Relaxed surfaces of Al4C2SeS (I-4)

Miller indices refer to the conventional cell with roughly a = 5.1 Å, c = 9.8 Å. A slab's termination, or an adsorbate's site, needn't be the most stable one. Unless it was free, the lattice is the bulk crystal's, which may come from another functional.

A (112) slab (32 Al, 16 C, 8 S and 8 Se atoms), relaxed in r2SCAN with the first 24 atoms held:
64
Lattice="7.211 0 0 0 12.1195 0 0 0 25.5083" pbc="T T F"
C 1.803 1.261 10.817
S 5.408 1.261 10.817
C 0 4.29 10.817
Se 3.605 4.29 10.817
C 1.803 7.32 10.817
S 5.408 7.32 10.817
C 0 10.35 10.817
Se 3.605 10.35 10.817
Al 2.115 1.209 12.756
Al 6.936 4.18 12.753
Al 2.115 7.269 12.756
Al 6.936 10.24 12.753
Al 5.096 1.537 13.198
Al 5.096 7.596 13.198
Al 3.881 4.552 13.255
Al 3.881 10.612 13.255
Se 0 0.376 13.715
C 3.605 0.376 13.715
S 1.803 3.406 13.715
C 5.408 3.406 13.715
Se 0 6.436 13.715
C 3.605 6.436 13.715
S 1.803 9.466 13.715
C 5.408 9.466 13.715
Al 2.021 3.089 7.631
Al 2.021 9.149 7.631
Al 3.853 0.18 7.72
Al 5.134 3.319 7.723
Al 3.853 6.24 7.72
Al 5.134 9.379 7.723
Se 7.171 1.977 7.767
S 1.752 5.281 7.761
Se 7.171 8.037 7.767
S 1.752 11.341 7.761
C 3.618 2.107 7.962
C 5.321 5.145 7.977
C 3.618 8.167 7.962
C 5.321 11.205 7.977
Al 5.751 5.144 9.817
Al 5.751 11.204 9.817
Al 3.375 2.019 9.953
Al 3.375 8.079 9.953
Al 1.486 5.455 10.248
Al 1.486 11.514 10.248
Al 0.269 2.412 10.292
Al 0.269 8.472 10.292
Al 5.71 3.342 15.638
Al 5.71 9.401 15.638
Al 3.21 0.323 15.711
Al 3.21 6.383 15.711
Al 1.854 3.538 15.946
Al 1.854 9.597 15.946
Al 0.258 0.79 16.229
Al 0.258 6.85 16.229
C 1.65 5.456 16.532
C 1.65 11.516 16.532
C 0.15 2.705 16.554
C 0.15 8.765 16.554
S 5.531 5.533 16.831
S 5.531 11.592 16.831
Se 3.757 2.42 16.85
Se 3.757 8.48 16.85
Al 0.215 4.436 17.43
Al 0.215 10.495 17.43

A (100) slab (40 Al, 20 C, 10 S and 10 Se atoms), relaxed in r2SCAN:
80
Lattice="9.7408 0 0 0 10.1979 0 0 0 26.7201" pbc="T T F"
Al 5.738 4.235 7.017
Al 4.186 6.22 7.261
Al 9.384 0.198 7.988
Se 0.098 2.551 8.013
Al 6.532 8.677 7.991
Se 9.206 7.674 8.066
S 2.145 10.136 8.148
S 2.4 5.173 8.158
C 4.971 7.612 8.332
C 7.462 0.034 8.506
C 5.466 3.156 8.576
C 6.725 4.481 8.632
Al 6.335 1.507 9.159
Al 6.04 6.192 9.354
Al 3.457 8.547 9.364
Al 3.672 3.532 9.453
Al 8.451 4.028 9.488
Al 1.13 6.377 9.788
Al 1.296 1.303 9.867
Al 8.437 9.133 9.915
Se 4.828 0.046 10.646
C 2.46 2.6 10.732
C 9.674 5.07 10.667
C 2.348 7.649 10.718
C 0.01 0.043 10.827
S 7.367 2.522 10.992
Se 4.717 5.111 11.025
S 7.193 7.547 10.969
Al 1.223 3.879 11.571
Al 1.257 8.97 11.649
Al 3.613 1.693 12.035
Al 8.515 5.872 12.036
Al 8.51 0.895 12.127
Al 3.49 6.849 12.122
Al 5.986 8.962 12.499
Al 6.074 3.768 12.58
Se 0.043 7.618 13.329
S 2.441 0 13.36
C 7.258 0 13.36
C 4.779 2.502 13.368
Se 0.043 2.58 13.391
S 2.301 5.099 13.36
C 7.299 5.099 13.36
C 4.779 7.696 13.352
Al 6.074 6.429 14.14
Al 5.986 1.236 14.221
Al 3.49 3.349 14.598
Al 8.51 9.303 14.593
Al 8.515 4.326 14.684
Al 3.613 8.505 14.685
Al 1.257 1.228 15.071
Al 1.223 6.319 15.149
Se 4.717 5.087 15.695
S 7.367 7.676 15.728
S 7.193 2.651 15.751
C 0.01 10.155 15.893
C 2.348 2.549 16.002
C 2.46 7.598 15.988
C 9.674 5.128 16.053
Se 4.828 10.152 16.074
Al 8.437 1.065 16.805
Al 1.13 3.821 16.932
Al 1.296 8.895 16.853
Al 8.451 6.17 17.232
Al 3.672 6.666 17.267
Al 3.457 1.651 17.356
Al 6.04 4.006 17.366
Al 6.335 8.691 17.561
C 6.725 5.717 18.088
C 5.466 7.042 18.144
C 7.462 10.164 18.214
C 4.971 2.586 18.388
S 2.145 0.062 18.572
S 2.4 5.025 18.562
Al 6.532 1.521 18.729
Se 9.206 2.524 18.654
Se 0.098 7.647 18.707
Al 9.384 10 18.732
Al 4.186 3.978 19.459
Al 5.738 5.963 19.703

A (112) slab (16 Al, 8 C, 4 S and 4 Se atoms), relaxed in r2SCAN with the first 16 atoms held:
32
Lattice="6.0597 0 0 0 7.211 0 0 0 23.5757" pbc="T T F"
Al 2.255 3.33 9.858
Al 5.227 5.721 9.861
Al 4.899 1.49 10.303
Al 1.884 0.275 10.36
C 0 0 10.82
C 3.03 1.803 10.82
Se 0 3.605 10.82
S 3.03 5.408 10.82
Al 3.081 2.115 12.759
Al 0.11 6.936 12.756
Al 2.754 5.096 13.201
Al 5.798 3.881 13.258
Se 3.914 0 13.718
S 0.885 1.803 13.718
C 3.914 3.605 13.718
C 0.885 5.408 13.718
Al 4.692 6.473 6.336
Al 1.23 1.979 7.581
S 5.092 1.747 7.741
Al 4.104 3.815 7.658
Al 1.017 5.091 7.657
Se 2.297 7.118 7.667
C 2.197 3.584 7.872
C 5.217 5.343 7.911
Al 3.927 3.387 15.712
Al 0.867 5.557 15.725
Al 0.708 1.57 16.143
C 4.818 1.697 16.222
Al 3.729 0.075 16.278
C 1.791 7.174 16.282
S 4.856 5.325 16.717
Se 1.817 3.589 16.895

A (110) slab (12 Al, 6 C, 3 S and 3 Se atoms), relaxed in r2SCAN with the first 8 atoms held:
24
Lattice="6.0597 0 0 -1.7692 5.7957 0 0 0 23.5214" pbc="T T F"
Al 2.978 1.939 10.565
C 3.03 0 10.878
S -0.885 2.898 10.878
Al -0.609 5.279 11.19
Al 2.407 5.336 12.406
C 0 0 12.681
Se 2.145 2.898 12.681
Al -0.11 1.936 12.956
S 3.133 0.026 7.161
C -0.877 2.891 7.283
Al -0.563 4.7 7.35
Al 3.434 2.337 7.714
Al 0.296 2.399 8.703
C 2.149 2.903 9.041
Se 6.034 0.031 9.071
Al 2.006 4.843 9.319
Al -0.988 4.856 14.235
S 3.01 0.042 14.47
C 5.166 2.904 14.494
Al 3.341 2.341 14.902
Al 0.399 2.364 15.818
Al 2.384 4.707 16.11
C 2.139 2.897 16.258
Se 0.128 0.016 16.55

A (101) slab (12 Al, 6 C, 3 S and 3 Se atoms), relaxed in r2SCAN with the first 8 atoms held:
24
Lattice="5.0989 0 0 -2.5495 5.4973 0 0 0 26.55" pbc="T T F"
Se 0 1.95 11.477
Al 3.409 0.248 12.055
S 2.549 4.108 12.607
Al 1.301 2.265 13.55
C 2.549 0.768 13.736
Al -0.859 4.587 14.267
C 0 2.925 14.866
Al 3.798 1.468 15.073
Se 0.115 4.295 6.784
Al -1.189 2.799 7.929
S 0.034 0.9 8.081
Al 1.283 4.618 8.903
C 2.564 3.12 9.26
Al 1.711 1.392 9.637
C 0.021 5.265 10.36
Al -1.303 3.861 10.577
Se 2.558 5.082 16.031
Al 0.856 3.388 16.537
S 2.528 1.781 17.258
Al -1.285 5.443 18.121
C -0.055 3.897 18.274
Al -0.73 2.156 18.729
Al 1.293 4.78 19.244
C 0.025 0.586 19.442

A (102) slab (24 Al, 12 C, 6 S and 6 Se atoms), relaxed in r2SCAN with the first 16 atoms held:
48
Lattice="5.0989 0 0 0 14.1025 0 0 0 23.2988" pbc="T T F"
Al 1.248 0.235 10.482
Al 1.69 3.448 10.718
C 2.549 1.682 10.753
C 2.549 5.208 10.753
S 2.549 8.733 10.753
Al 0.859 10.461 10.754
Se 2.549 12.259 10.753
Al 1.301 6.686 11.056
Al 3.798 5.443 12.243
Al 3.409 1.567 12.515
Se 0 3.364 12.514
C 0 6.89 12.514
Al 4.24 8.656 12.479
C 0 10.415 12.514
S 0 13.941 12.514
Al 3.851 11.893 12.817
Se 2.625 1.777 6.878
S 2.545 12.326 7.094
C 2.634 5.382 7.264
Al 2.007 7.155 7.304
C 2.555 8.932 7.259
Al 1.583 3.896 7.35
Al 1.297 14.09 7.636
Al 1.422 10.327 7.714
Al 3.844 9.115 8.625
Se 0.043 7.063 8.924
Al 4.194 12.312 8.875
S 5.082 3.476 8.955
Al 3.441 5.33 9.005
C 5.084 10.6 8.987
C 5.066 14.088 8.985
Al 3.826 1.499 9.241
Al 1.254 10.632 14.021
C 2.527 1.501 14.278
S 2.568 5.037 14.305
Al 0.887 6.678 14.265
Se 2.53 8.592 14.348
C 2.515 12.127 14.277
Al 1.622 13.899 14.348
Al 1.345 3.038 14.668
Al 3.967 1.791 15.541
Al 3.8 12.042 15.667
Al 4.443 4.957 15.914
Al 4.286 8.247 15.948
C 5.081 3.21 15.967
C 0.089 6.675 16.008
S 0.055 10.339 16.227
Se 0.023 13.856 16.357

A (101) slab (24 Al, 12 C, 6 S and 6 Se atoms), relaxed in r2SCAN with the first 20 atoms held:
48
Lattice="5.0989 0 0 0 10.9946 0 0 0 28.0241" pbc="T T F"
Al 3.409 0.248 11.477
Al 0.859 5.745 11.477
S 2.549 4.108 12.029
S 0 9.605 12.029
Al 1.301 2.265 12.973
Al 3.851 7.762 12.973
C 2.549 0.768 13.159
C 0 6.265 13.159
Al 4.24 4.587 13.689
Al 1.69 10.085 13.689
C 0 2.925 14.288
C 2.549 8.423 14.288
Al 3.798 1.468 14.495
Al 1.248 6.966 14.495
Se 2.549 5.083 15.417
Se 0 10.58 15.417
Al 0.859 3.381 15.995
Al 3.409 8.878 15.995
S 2.549 1.743 16.547
S 0 7.24 16.547
S 2.548 6.26 7.336
Al 1.572 8.3 7.553
Al 3.508 9.698 8.47
Al 1.438 4.647 8.607
C 5.095 8.594 8.617
C 2.559 3.153 8.663
Al 4.206 6.852 9.008
Al 1.951 1.537 9.309
C 0 5.288 9.743
C 2.542 10.768 9.786
Al 3.847 3.79 9.891
Al 1.154 9.384 10.033
Se 0.013 1.898 10.839
Se 2.553 7.453 10.861
Al 3.806 5.405 17.435
Al 1.367 10.9 17.455
C 5.074 3.916 17.688
C 2.575 9.393 17.684
Al 4.236 2.231 18.214
Al 1.62 7.809 18.333
C 0.093 0.618 18.736
C 2.509 6.071 18.79
Al 3.765 10.237 19.022
Al 1.099 4.72 19.085
Se 1.763 1.018 19.89
Al 3.831 6.373 20.149
Se 5.038 8.441 20.224
S 5.089 4.816 21.028
